Relaxed point defects in BaIn4O7 (Cmcm)

Each is one defect in a periodic cell, named by the atoms that it adds and removes. Nearby atoms may have rearranged, and its site needn't be the most stable one. Unless it was free, the lattice is the bulk crystal's, which may come from another functional.

O in place of one Ba atom (Ba9In40O71, charge -2), loosely relaxed in r2SCAN:
120
Lattice="-8.2403 -5.3865 0 8.2403 -5.3865 0 0 0 19.0514" pbc="T T T"
O 1.622 -8.882 0.724
O -1.657 -8.897 0.797
O -0.021 -3.593 0.796
O 3.284 -3.566 0.784
O -3.328 -3.55 0.773
In -3.328 -7.53 1.286
In 3.292 -7.501 1.275
In -0.027 -7.426 1.278
In -1.66 -2.157 1.27
In 1.595 -2.18 1.302
O -0.1 -0.739 1.769
O -4.975 -6.173 2.014
O -1.697 -6.173 2.078
O 1.66 -6.182 2.07
O 4.939 -6.179 2.074
In -6.644 -4.69 2.48
In -3.329 -4.709 2.734
In 6.636 -4.69 2.719
In 3.309 -4.713 2.752
In -0.016 -4.609 2.859
O 0.015 -8.657 3.013
O 1.664 -3.364 3.047
O -4.97 -3.346 3.014
O -1.693 -3.343 3.036
O 4.903 -3.303 3.056
O -7.241 -5.787 4.176
Ba 1.722 -7.462 4.772
Ba -1.733 -7.427 4.76
Ba -5.238 -7.297 4.754
Ba 5.266 -7.283 4.766
O 0 -5.478 4.762
O -3.315 -5.374 4.766
O 3.31 -5.414 4.768
O 6.461 -5.072 4.773
O -6.298 -4.951 5.015
O 0.006 -8.655 6.528
O -4.914 -3.284 6.523
O -1.672 -3.335 6.484
O 1.679 -3.344 6.471
O 4.907 -3.289 6.481
In 0.002 -4.599 6.655
In -3.319 -4.696 6.789
In 3.319 -4.701 6.766
In 6.623 -4.669 6.817
In -6.628 -4.665 7.069
O -4.967 -6.163 7.532
O -1.686 -6.162 7.456
O 1.672 -6.163 7.464
O 4.993 -6.156 7.474
O 0.009 -0.739 7.593
In -3.311 -7.519 8.248
In 1.637 -2.179 8.232
In -1.627 -2.146 8.237
In 3.324 -7.471 8.263
In -0.017 -7.411 8.254
O -1.64 -8.897 8.742
O -0.001 -3.567 8.721
O 3.302 -3.572 8.746
O 1.644 -8.854 8.805
O -3.299 -3.539 8.754
O -3.301 -7.247 10.368
O -0.007 -7.216 10.378
O 3.299 -7.223 10.38
O -1.646 -1.867 10.361
O 1.646 -1.875 10.356
In -1.646 -8.656 10.813
In -3.299 -3.276 10.818
In -0.001 -3.287 10.803
In 3.295 -3.284 10.813
In 1.644 -8.634 10.859
O 0.001 -10.02 11.642
O -4.958 -4.638 11.645
O -1.658 -4.641 11.645
O 1.643 -4.64 11.647
O 4.952 -4.64 11.644
In -6.597 -6.134 12.238
In -3.3 -6.132 12.247
In 6.59 -6.132 12.242
In -0.01 -6.117 12.263
In 3.298 -6.119 12.263
O -4.948 -7.522 12.617
O -1.649 -7.522 12.625
O 1.643 -7.503 12.647
O 4.939 -7.522 12.623
O -0.005 -2.136 12.61
Ba -0.008 -8.876 14.29
O -6.603 -5.517 14.29
O -3.301 -5.507 14.288
O -0.012 -5.484 14.29
O 3.288 -5.484 14.29
O 6.58 -5.511 14.288
Ba -4.956 -3.489 14.289
Ba -1.655 -3.466 14.29
Ba 1.637 -3.46 14.29
Ba 4.937 -3.472 14.29
O 1.632 -7.509 15.933
O 4.919 -7.524 15.945
O -4.956 -7.524 15.961
O -1.657 -7.53 15.958
O -0.012 -2.14 15.963
In -6.608 -6.138 16.344
In -3.307 -6.138 16.332
In -0.02 -6.123 16.32
In 3.284 -6.122 16.325
In 6.576 -6.139 16.333
O -0.014 -10.027 16.931
O -1.671 -4.651 16.924
O -4.97 -4.644 16.927
O 1.633 -4.643 16.927
O 4.94 -4.645 16.938
In 1.626 -8.644 17.723
In -1.661 -8.664 17.775
In -3.323 -3.285 17.753
In -0.017 -3.293 17.772
In 3.28 -3.283 17.771
O -3.313 -7.25 18.214
O -0.02 -7.224 18.205
O 3.279 -7.237 18.202
O -1.677 -1.895 18.192
O 1.63 -1.883 18.224

O in place of one Ba atom (Ba9In40O71, charge +1, atomic moments summing to 0.8 μB), loosely relaxed in r2SCAN:
120
Lattice="-8.2403 -5.3865 0 8.2403 -5.3865 0 0 0 19.0514" pbc="T T T"
O -1.645 -8.863 0.796
O 1.663 -8.895 0.809
O 3.308 -3.536 0.801
O -0.096 -3.514 0.915
O -3.168 -3.481 0.98
In -3.314 -7.49 1.27
In 3.318 -7.509 1.314
In 0.004 -7.431 1.256
In 1.622 -2.138 1.294
In -1.602 -2.011 1.279
O -0.026 -0.693 1.994
O -5.018 -6.13 2.085
O -1.696 -6.07 2.133
O 1.695 -6.148 2.078
O 5.025 -6.135 2.124
In -6.662 -4.645 2.646
In 3.316 -4.638 2.706
In 6.629 -4.601 2.654
In -3.385 -4.727 2.764
In 0.081 -4.678 2.819
O -0.008 -8.589 3.028
O 1.664 -3.32 3.033
O -4.94 -3.29 3.102
O 4.927 -3.262 3.065
O -1.493 -3.267 3.514
Ba -1.747 -7.358 4.763
Ba 1.656 -7.404 4.763
Ba 5.004 -7.098 4.763
O 0.01 -5.46 4.764
O -3.431 -5.358 4.764
O 3.286 -5.235 4.764
O -6.806 -5.108 4.764
O 6.72 -5.076 4.764
O -0.854 -2.757 4.764
Ba 2.895 -1.905 4.764
O -1.492 -3.267 6.013
O -4.94 -3.29 6.426
O -0.009 -8.59 6.5
O 1.664 -3.32 6.494
O 4.927 -3.263 6.463
In 0.081 -4.678 6.707
In -3.386 -4.727 6.762
In 3.315 -4.639 6.819
In -6.662 -4.645 6.88
In 6.628 -4.601 6.872
O -5.019 -6.13 7.444
O -1.696 -6.07 7.397
O 5.025 -6.135 7.406
O 1.694 -6.148 7.451
O -0.027 -0.692 7.536
In 3.317 -7.509 8.213
In 1.621 -2.138 8.232
In -1.602 -2.012 8.247
In -3.315 -7.49 8.256
In 0.004 -7.431 8.27
O -3.168 -3.481 8.546
O -0.096 -3.515 8.611
O -1.645 -8.863 8.731
O 1.663 -8.896 8.718
O 3.307 -3.537 8.725
O 3.351 -7.291 10.305
O -3.3 -7.243 10.347
O -1.646 -1.874 10.346
O 1.622 -1.906 10.324
O 0.017 -7.24 10.354
In -1.642 -8.662 10.824
In 1.667 -8.679 10.808
In -3.268 -3.299 10.766
In -0.007 -3.309 10.78
In 3.298 -3.293 10.813
O 0.013 -10.027 11.613
O 1.647 -4.654 11.596
O -4.92 -4.646 11.584
O -1.645 -4.64 11.584
O 4.953 -4.643 11.618
In -6.599 -6.142 12.24
In -3.296 -6.13 12.247
In 3.319 -6.141 12.241
In 6.599 -6.141 12.249
In 0.017 -6.131 12.253
O -4.949 -7.516 12.599
O -1.639 -7.509 12.609
O 1.673 -7.518 12.592
O 4.952 -7.531 12.591
O 0.005 -2.144 12.592
Ba 0.016 -8.865 14.288
O -6.583 -5.506 14.287
O -3.287 -5.502 14.287
O 0.007 -5.502 14.288
O 3.303 -5.504 14.288
O 6.602 -5.501 14.287
Ba -4.939 -3.477 14.289
Ba -1.631 -3.471 14.288
Ba 1.644 -3.476 14.288
Ba 4.953 -3.474 14.288
O -4.948 -7.516 15.976
O -1.638 -7.509 15.966
O 1.673 -7.518 15.983
O 4.952 -7.531 15.984
O 0.006 -2.144 15.983
In -6.599 -6.141 16.337
In -3.296 -6.13 16.33
In 0.017 -6.131 16.324
In 3.319 -6.141 16.336
In 6.599 -6.141 16.327
O 0.013 -10.027 16.961
O 1.647 -4.654 16.979
O -4.919 -4.645 16.99
O -1.645 -4.639 16.989
O 4.953 -4.642 16.955
In -1.642 -8.662 17.753
In 1.667 -8.679 17.769
In -3.267 -3.298 17.811
In -0.007 -3.308 17.796
In 3.298 -3.292 17.764
O -3.299 -7.243 18.23
O 0.017 -7.241 18.223
O -1.645 -1.873 18.231
O 3.351 -7.291 18.272
O 1.622 -1.905 18.253

O in place of one Ba atom (Ba9In40O71, charge -1, atomic moments summing to 0.9 μB), loosely relaxed in r2SCAN:
120
Lattice="-8.2403 -5.3865 0 8.2403 -5.3865 0 0 0 19.0514" pbc="T T T"
O 1.62 -8.873 0.722
O -1.66 -8.884 0.786
O -3.333 -3.559 0.783
O -0.025 -3.602 0.8
O 3.29 -3.562 0.793
In -3.336 -7.525 1.288
In 3.295 -7.513 1.274
In -0.023 -7.418 1.271
In -1.655 -2.172 1.265
In 1.589 -2.196 1.283
O -0.074 -0.737 1.801
O -5.047 -6.173 2.075
O -1.713 -6.178 2.094
O 1.667 -6.179 2.079
O 4.962 -6.176 2.072
In -6.668 -4.692 2.467
In 6.618 -4.685 2.629
In -3.34 -4.707 2.738
In 3.302 -4.717 2.734
In -0.018 -4.604 2.854
O 0.019 -8.678 3.006
O -4.991 -3.361 3.025
O -1.698 -3.348 3.038
O 1.661 -3.353 3.052
O 4.915 -3.316 3.066
O -7.461 -5.79 4.327
O 6.687 -5.14 4.741
Ba -1.715 -7.422 4.756
Ba 1.736 -7.437 4.771
Ba -5.244 -7.332 4.768
Ba 5.275 -7.302 4.763
O 0.001 -5.468 4.759
O -3.377 -5.391 4.769
O 3.378 -5.399 4.762
O -6.493 -4.952 4.968
O 0.031 -8.673 6.533
O 1.684 -3.361 6.471
O -4.938 -3.321 6.515
O -1.674 -3.345 6.479
O 4.939 -3.319 6.456
In 0 -4.605 6.662
In -3.314 -4.704 6.798
In 3.327 -4.718 6.782
In 6.65 -4.675 6.863
In -6.607 -4.671 7.118
O -1.683 -6.174 7.437
O 5.02 -6.161 7.448
O -4.985 -6.18 7.495
O 1.69 -6.171 7.453
O 0.021 -0.742 7.575
In -3.305 -7.534 8.241
In -1.62 -2.162 8.24
In 1.634 -2.206 8.237
In 3.335 -7.483 8.262
In -0.006 -7.411 8.262
O -1.633 -8.897 8.742
O -0.003 -3.584 8.715
O 3.316 -3.578 8.732
O -3.302 -3.545 8.746
O 1.652 -8.847 8.818
O 1.647 -1.885 10.344
O -3.302 -7.246 10.354
O -0.008 -7.211 10.378
O 3.309 -7.219 10.376
O -1.642 -1.873 10.352
In -1.646 -8.649 10.821
In -3.296 -3.272 10.821
In -0.002 -3.291 10.807
In 3.298 -3.284 10.811
In 1.648 -8.625 10.873
O 0.003 -10.013 11.637
O -4.957 -4.63 11.64
O -1.658 -4.635 11.641
O 1.646 -4.633 11.643
O 4.955 -4.633 11.637
In -6.596 -6.128 12.235
In -3.301 -6.124 12.247
In 6.591 -6.125 12.241
In -0.011 -6.11 12.271
In 3.3 -6.111 12.267
O -4.946 -7.513 12.608
O -1.652 -7.51 12.624
O 4.941 -7.51 12.621
O -0.003 -2.125 12.604
O 1.644 -7.491 12.651
Ba -0.011 -8.875 14.289
O -6.601 -5.506 14.286
O -3.301 -5.493 14.286
O -0.012 -5.464 14.29
O 3.29 -5.469 14.292
O 6.582 -5.502 14.287
Ba -4.951 -3.483 14.288
Ba -1.66 -3.453 14.29
Ba 4.945 -3.464 14.289
Ba 1.642 -3.447 14.29
O 1.633 -7.499 15.933
O -4.953 -7.513 15.965
O -1.661 -7.514 15.955
O 4.923 -7.513 15.951
O -0.012 -2.127 15.966
In -6.607 -6.13 16.339
In -3.31 -6.126 16.327
In -0.02 -6.114 16.312
In 3.286 -6.117 16.321
In 6.578 -6.129 16.333
O -0.014 -10.017 16.936
O -4.97 -4.635 16.934
O -1.672 -4.642 16.928
O 1.637 -4.638 16.933
O 4.942 -4.634 16.945
In 1.628 -8.636 17.716
In -1.662 -8.649 17.758
In -3.32 -3.281 17.753
In -0.018 -3.295 17.763
In 3.282 -3.281 17.766
O -3.32 -7.239 18.226
O -0.022 -7.215 18.205
O 3.286 -7.233 18.208
O -1.672 -1.895 18.202
O 1.631 -1.889 18.223

O in place of one Ba atom (Ba9In40O71, charge -3, atomic moments summing to 0.8 μB), relaxed in r2SCAN:
120
Lattice="-8.2403 -5.3865 0 8.2403 -5.3865 0 0 0 19.0514" pbc="T T T"
O -3.31 -3.538 0.75
O 3.311 -3.539 0.749
O -1.642 -8.887 0.774
O 1.645 -8.887 0.774
O 0.001 -3.545 0.776
In -3.317 -7.501 1.282
In 3.318 -7.501 1.282
In 0.001 -7.419 1.283
In -1.623 -2.139 1.287
In 1.624 -2.14 1.287
O 0 -0.689 1.854
O -5.014 -6.153 2.039
O 5.014 -6.153 2.04
O -1.689 -6.169 2.052
O 1.69 -6.17 2.052
In -6.643 -4.654 2.693
In 6.646 -4.654 2.693
In -3.356 -4.712 2.757
In 3.359 -4.713 2.757
In 0.001 -4.59 2.867
O 0.001 -8.613 3.018
O -1.711 -3.409 2.972
O 1.713 -3.41 2.971
O -4.908 -3.282 3.027
O 4.909 -3.281 3.026
Ba -1.769 -7.419 4.76
Ba 1.77 -7.419 4.761
O 0.001 -5.466 4.76
O -3.39 -5.419 4.76
O 3.391 -5.42 4.76
O -6.532 -4.937 4.76
O 6.529 -4.933 4.76
Ba -2.718 -1.867 4.761
Ba 2.72 -1.869 4.761
O 0.001 -1.847 4.773
O 0 -8.614 6.502
O -1.712 -3.411 6.549
O 1.714 -3.412 6.549
O -4.909 -3.283 6.492
O 4.91 -3.281 6.493
In 0.001 -4.591 6.655
In -6.645 -4.656 6.828
In -3.357 -4.713 6.763
In 3.36 -4.713 6.763
In 6.647 -4.655 6.829
O -5.015 -6.154 7.481
O -1.689 -6.169 7.467
O 1.69 -6.17 7.468
O 5.014 -6.153 7.481
O 0 -0.687 7.674
In -3.317 -7.501 8.238
In 3.317 -7.502 8.237
In 0.001 -7.419 8.237
In -1.623 -2.14 8.233
In 1.624 -2.14 8.233
O -1.642 -8.887 8.746
O 1.644 -8.887 8.746
O 0 -3.546 8.743
O -3.31 -3.539 8.769
O 3.312 -3.539 8.77
O -3.294 -7.219 10.371
O 0.001 -7.214 10.37
O 3.295 -7.22 10.371
O -1.648 -1.856 10.375
O 1.649 -1.856 10.375
In -1.645 -8.643 10.804
In 1.647 -8.643 10.804
In -3.298 -3.26 10.816
In 0.001 -3.265 10.809
In 3.299 -3.26 10.817
O 0.001 -10.012 11.646
O -4.952 -4.629 11.653
O -1.646 -4.63 11.661
O 1.648 -4.63 11.661
O 4.954 -4.629 11.653
In -6.592 -6.118 12.24
In -3.293 -6.117 12.246
In 3.295 -6.117 12.245
In 6.594 -6.118 12.24
In 0.001 -6.117 12.251
O -4.939 -7.51 12.628
O -1.645 -7.515 12.623
O 1.647 -7.515 12.623
O 4.941 -7.51 12.628
O 0.001 -2.123 12.623
Ba 0.002 -8.86 14.285
O -6.592 -5.495 14.286
O -3.293 -5.487 14.285
O 0.001 -5.487 14.286
O 3.294 -5.488 14.285
O 6.594 -5.496 14.285
Ba -4.947 -3.469 14.285
Ba -1.644 -3.46 14.286
Ba 1.647 -3.46 14.286
Ba 4.949 -3.469 14.285
O -4.939 -7.509 15.943
O -1.645 -7.514 15.949
O 1.647 -7.514 15.949
O 4.941 -7.509 15.943
O 0.001 -2.122 15.948
In -6.592 -6.118 16.331
In -3.293 -6.116 16.325
In 0.001 -6.116 16.321
In 3.295 -6.116 16.325
In 6.594 -6.117 16.331
O 0.001 -10.011 16.924
O -4.952 -4.628 16.916
O -1.645 -4.629 16.909
O 1.648 -4.629 16.909
O 4.954 -4.628 16.916
In -1.645 -8.643 17.767
In 1.647 -8.643 17.767
In -3.298 -3.259 17.754
In 0.001 -3.264 17.762
In 3.299 -3.259 17.754
O -3.293 -7.219 18.2
O 0.001 -7.213 18.202
O 3.295 -7.219 18.2
O -1.648 -1.855 18.196
O 1.649 -1.855 18.197

O in place of one In atom (Ba10In39O71, charge +1), loosely relaxed in r2SCAN:
120
Lattice="-8.2403 -5.3865 0 8.2403 -5.3865 0 0 0 19.0514" pbc="T T T"
O -0.005 -3.436 0.726
O 1.625 -8.962 0.804
O -1.658 -8.906 0.832
O -3.246 -3.61 0.786
O 3.179 -3.568 0.84
In 1.557 -2.137 1.207
In 3.348 -7.667 1.264
In -3.386 -7.566 1.299
In 0.001 -7.333 1.337
In -1.622 -2.153 1.257
O 1.902 -6.354 2.093
O -1.884 -6.307 2.12
O 5.005 -6.188 2.078
O 0.006 -0.777 2.137
O -5.169 -6.348 2.155
In 3.319 -4.825 2.611
In -6.584 -4.709 2.66
In -3.083 -4.667 2.747
In 6.601 -4.666 2.668
O 0.008 -8.642 3.056
O -4.858 -3.439 3.089
O 4.858 -3.377 3.099
O -1.72 -3.095 3.144
O 1.447 -3.577 3.27
O 0.332 -4.478 3.351
O 0.241 -5.063 4.582
Ba 1.678 -7.433 4.688
Ba -4.96 -7.304 4.742
Ba -1.633 -7.348 4.707
Ba 4.935 -7.271 4.769
O -6.594 -5.256 4.784
O -3.217 -5.332 4.81
O 3.234 -5.283 4.759
O 6.579 -5.239 4.769
Ba -0.039 -1.87 4.77
O 0.008 -8.638 6.423
O -4.932 -3.249 6.442
O 4.938 -3.23 6.424
O -1.593 -3.273 6.472
O 1.61 -3.251 6.475
In -6.587 -4.641 6.812
In -3.276 -4.636 6.806
In 3.285 -4.628 6.801
In 6.592 -4.625 6.798
In 0.018 -4.595 7.058
O -4.925 -6.125 7.433
O -1.559 -6.112 7.382
O 1.6 -6.112 7.376
O 4.928 -6.114 7.43
O -0.007 -0.725 7.456
In -3.302 -7.489 8.235
In 0.006 -7.516 8.229
In 3.305 -7.486 8.238
In -1.654 -2.048 8.267
In 1.663 -2.049 8.27
O -1.658 -8.896 8.69
O 1.662 -8.901 8.696
O -3.272 -3.503 8.697
O 3.284 -3.51 8.7
O 0.004 -3.438 8.797
O -3.292 -7.221 10.32
O 0.001 -7.231 10.319
O 3.294 -7.223 10.323
O -1.659 -1.818 10.359
O 1.661 -1.818 10.358
In -1.648 -8.644 10.8
In 1.649 -8.644 10.804
In 3.297 -3.252 10.807
In -3.294 -3.25 10.807
In 0 -3.225 10.87
O -0.002 -9.992 11.601
O -4.935 -4.606 11.6
O -1.644 -4.608 11.61
O 1.644 -4.609 11.611
O 4.937 -4.606 11.603
In -6.585 -6.085 12.246
In -3.296 -6.099 12.231
In -0.002 -6.103 12.227
In 3.294 -6.099 12.233
In 6.584 -6.084 12.251
O -4.94 -7.483 12.599
O -1.65 -7.484 12.589
O 1.647 -7.484 12.59
O 4.939 -7.482 12.601
O 0 -2.073 12.634
Ba -0.008 -8.803 14.294
O -3.298 -5.489 14.277
O -0.004 -5.5 14.284
O 3.292 -5.489 14.281
O 6.586 -5.451 14.281
O -6.596 -5.449 14.271
Ba -1.652 -3.451 14.285
Ba 1.647 -3.454 14.286
Ba -4.946 -3.432 14.288
Ba 4.94 -3.435 14.29
O -4.948 -7.498 15.931
O 4.943 -7.489 15.937
O -0.013 -2.086 15.93
O -1.654 -7.495 16
O 1.631 -7.497 15.986
In -6.589 -6.093 16.31
In -3.313 -6.124 16.346
In 3.291 -6.123 16.347
In 6.575 -6.086 16.331
In -0.009 -6.106 16.36
O -0.015 -9.996 16.944
O -4.938 -4.63 16.921
O -1.658 -4.624 16.92
O 1.645 -4.625 16.926
O 4.916 -4.626 16.95
In -3.291 -3.278 17.733
In 3.273 -3.278 17.745
In -0.013 -3.228 17.717
In 1.621 -8.657 17.787
In -1.65 -8.643 17.809
O -3.349 -7.284 18.242
O 3.31 -7.296 18.219
O -1.69 -1.828 18.203
O 1.673 -1.833 18.164
O -0.008 -7.204 18.278

O in place of one In atom (Ba10In39O71, charge -1), loosely relaxed in r2SCAN:
120
Lattice="-8.2403 -5.3865 0 8.2403 -5.3865 0 0 0 19.0514" pbc="T T T"
O 3.281 -3.611 0.744
O 0.039 -3.483 0.713
O -1.615 -8.94 0.783
O 1.667 -8.893 0.815
O -3.201 -3.594 0.823
In -3.348 -7.628 1.261
In 3.405 -7.562 1.299
In 0.004 -7.305 1.343
In -1.537 -2.247 1.281
In 1.64 -2.17 1.262
O -1.876 -6.364 2.088
O 5.166 -6.352 2.125
O 1.898 -6.304 2.103
O -4.948 -6.144 2.054
O 0.006 -0.775 2.108
In 6.59 -4.724 2.622
In -3.251 -4.809 2.686
In -6.566 -4.673 2.652
In 3.078 -4.642 2.736
O 0.006 -8.664 3.037
O 4.879 -3.45 3.056
O -4.86 -3.362 3.101
O 1.831 -3.033 3.123
O -1.603 -3.482 3.278
O -0.245 -4.34 3.662
Ba -1.709 -7.462 4.672
Ba 1.618 -7.339 4.69
O -0.313 -5.209 4.747
Ba 0.036 -1.895 4.719
Ba -4.922 -7.278 4.785
Ba 4.952 -7.281 4.751
O -3.258 -5.332 4.804
O 3.2 -5.326 4.81
O 6.592 -5.259 4.769
O -6.58 -5.242 4.76
O -0.012 -8.633 6.429
O 3.285 -8.615 6.429
O 1.598 -3.267 6.468
O 4.93 -3.27 6.459
O -1.642 -3.229 6.47
In 6.589 -4.652 6.791
In -6.598 -4.629 6.777
In -3.299 -4.633 6.774
In 3.268 -4.638 6.799
In -0.037 -4.599 6.955
O -1.626 -6.118 7.439
O 1.575 -6.114 7.414
O -4.953 -6.113 7.469
O 4.917 -6.12 7.459
O -0.001 -0.724 7.464
In -3.304 -7.478 8.231
In -0.013 -7.498 8.227
In 3.286 -7.484 8.227
In -1.667 -2.057 8.255
In 1.645 -2.059 8.251
O -1.658 -8.907 8.698
O 1.646 -8.9 8.691
O -3.299 -3.515 8.696
O 3.275 -3.508 8.703
O -0.012 -3.467 8.761
O -3.295 -7.235 10.33
O -0.002 -7.24 10.329
O 3.289 -7.232 10.325
O -1.66 -1.834 10.352
O 1.65 -1.836 10.354
In -1.649 -8.659 10.796
In 1.646 -8.659 10.793
In -3.3 -3.269 10.796
In 3.294 -3.265 10.8
In -0.002 -3.249 10.838
O 0.001 -10.011 11.596
O -4.941 -4.623 11.592
O -1.645 -4.624 11.597
O 1.646 -4.625 11.598
O 4.94 -4.624 11.594
In -3.293 -6.114 12.239
In 0.002 -6.119 12.237
In 3.296 -6.116 12.238
In -6.586 -6.104 12.252
In 6.587 -6.106 12.253
O -4.939 -7.502 12.594
O -1.646 -7.506 12.59
O 1.651 -7.507 12.588
O 4.943 -7.505 12.592
O 0.002 -2.101 12.616
Ba 0.009 -8.828 14.292
O -6.583 -5.46 14.27
O -3.289 -5.484 14.265
O 0.008 -5.491 14.269
O 3.306 -5.491 14.266
O 6.604 -5.469 14.273
Ba -4.932 -3.45 14.288
Ba -1.645 -3.463 14.283
Ba 1.661 -3.466 14.277
Ba 4.951 -3.46 14.284
O -4.934 -7.497 15.916
O 4.961 -7.51 15.936
O 0.021 -2.098 15.932
O -1.621 -7.504 15.965
O 1.66 -7.505 15.982
In -6.566 -6.092 16.324
In -3.283 -6.124 16.325
In 0.017 -6.105 16.341
In 3.321 -6.129 16.331
In 6.599 -6.108 16.331
O 0.022 -9.997 16.929
O -4.913 -4.623 16.926
O -1.641 -4.629 16.897
O 1.673 -4.626 16.886
O 4.955 -4.631 16.899
In 3.301 -3.269 17.722
In 0.025 -3.227 17.73
In -1.614 -8.644 17.781
In 1.658 -8.637 17.804
In -3.258 -3.276 17.76
O -3.298 -7.278 18.192
O 3.351 -7.275 18.225
O -1.658 -1.844 18.196
O 1.702 -1.818 18.193
O 0.018 -7.192 18.258

O in place of one In atom (Ba10In39O71, charge -3), loosely relaxed in r2SCAN:
120
Lattice="-8.2403 -5.3865 0 8.2403 -5.3865 0 0 0 19.0514" pbc="T T T"
O -3.283 -3.571 0.685
O 3.292 -3.587 0.698
O -0.007 -3.439 0.676
O -1.621 -8.909 0.778
O 1.624 -8.906 0.768
In -1.628 -2.149 1.232
In -3.367 -7.593 1.276
In 3.368 -7.584 1.265
In 1.628 -2.197 1.256
In 0.001 -7.275 1.357
O -1.879 -6.298 2.005
O 1.873 -6.31 2.036
O -4.96 -6.163 2.024
O 4.946 -6.132 2.029
O 0.006 -0.76 2.044
In -6.585 -4.729 2.636
In -3.164 -4.705 2.677
In 3.209 -4.721 2.688
In 6.598 -4.695 2.685
O 0.004 -8.662 3.022
O -4.9 -3.419 3.031
O -1.89 -3.104 3.025
O 4.935 -3.382 3.079
O 1.893 -3.158 3.057
O -0.383 -5.052 4.198
Ba 0.006 -2.38 4.514
Ba 1.703 -7.436 4.621
Ba -4.931 -7.3 4.742
Ba -1.607 -7.225 4.664
O -6.635 -5.359 4.73
O 6.657 -5.406 4.733
Ba 4.955 -7.313 4.753
O -3.32 -5.279 4.819
O 3.281 -5.337 4.801
O 0.288 -5.568 5.391
O 0.006 -8.664 6.405
O 4.954 -3.29 6.438
O -4.962 -3.29 6.458
O -1.625 -3.288 6.541
O 1.638 -3.263 6.545
In -6.612 -4.699 6.716
In 6.608 -4.67 6.683
In -3.292 -4.651 6.817
In 3.267 -4.66 6.783
In -0.009 -4.622 7.169
O -4.934 -6.13 7.482
O 4.941 -6.134 7.467
O 0.003 -0.736 7.498
O -1.69 -6.15 7.582
O 1.689 -6.143 7.636
In 0.007 -7.555 8.204
In -3.286 -7.526 8.227
In 3.286 -7.507 8.238
In -1.663 -2.02 8.252
In 1.671 -2.033 8.26
O 1.646 -8.956 8.709
O -1.638 -8.949 8.699
O -3.292 -3.497 8.736
O 3.301 -3.512 8.735
O -0.001 -3.426 8.845
O -3.289 -7.233 10.348
O 0.003 -7.234 10.325
O 3.297 -7.234 10.357
O -1.653 -1.806 10.375
O 1.66 -1.809 10.376
In -1.641 -8.647 10.779
In 1.648 -8.648 10.784
In -3.291 -3.246 10.81
In 3.3 -3.249 10.807
In 0.003 -3.216 10.886
O 0.004 -9.995 11.61
O -4.931 -4.614 11.61
O -1.638 -4.607 11.615
O 1.643 -4.607 11.617
O 4.941 -4.613 11.608
In -3.291 -6.106 12.227
In 0.004 -6.11 12.22
In 3.298 -6.105 12.231
In -6.58 -6.08 12.253
In 6.586 -6.078 12.251
O -4.944 -7.493 12.607
O -1.642 -7.497 12.585
O 1.65 -7.497 12.589
O 4.952 -7.492 12.611
O 0.003 -2.073 12.646
O -3.292 -5.474 14.25
O 3.3 -5.467 14.249
Ba 0.004 -8.797 14.288
O 0.004 -5.484 14.253
O -6.595 -5.441 14.261
O 6.599 -5.435 14.257
Ba -1.643 -3.454 14.284
Ba 1.649 -3.45 14.285
Ba -4.945 -3.437 14.28
Ba 4.95 -3.429 14.281
O -4.943 -7.474 15.892
O 1.636 -7.48 15.948
O 4.947 -7.473 15.887
O 0.002 -2.068 15.908
O -1.63 -7.483 15.952
In -6.579 -6.064 16.314
In -3.292 -6.096 16.319
In 0.002 -6.075 16.338
In 3.296 -6.092 16.313
In 6.583 -6.059 16.304
O 0.003 -9.966 16.893
O -4.936 -4.6 16.864
O -1.65 -4.596 16.861
O 1.654 -4.596 16.862
O 4.938 -4.6 16.863
In -3.294 -3.227 17.698
In 0.002 -3.177 17.714
In 3.298 -3.231 17.707
In -1.627 -8.603 17.792
In 1.63 -8.601 17.784
O -3.304 -7.236 18.169
O 0.001 -7.152 18.24
O 3.305 -7.229 18.164
O -1.689 -1.777 18.151
O 1.692 -1.79 18.162
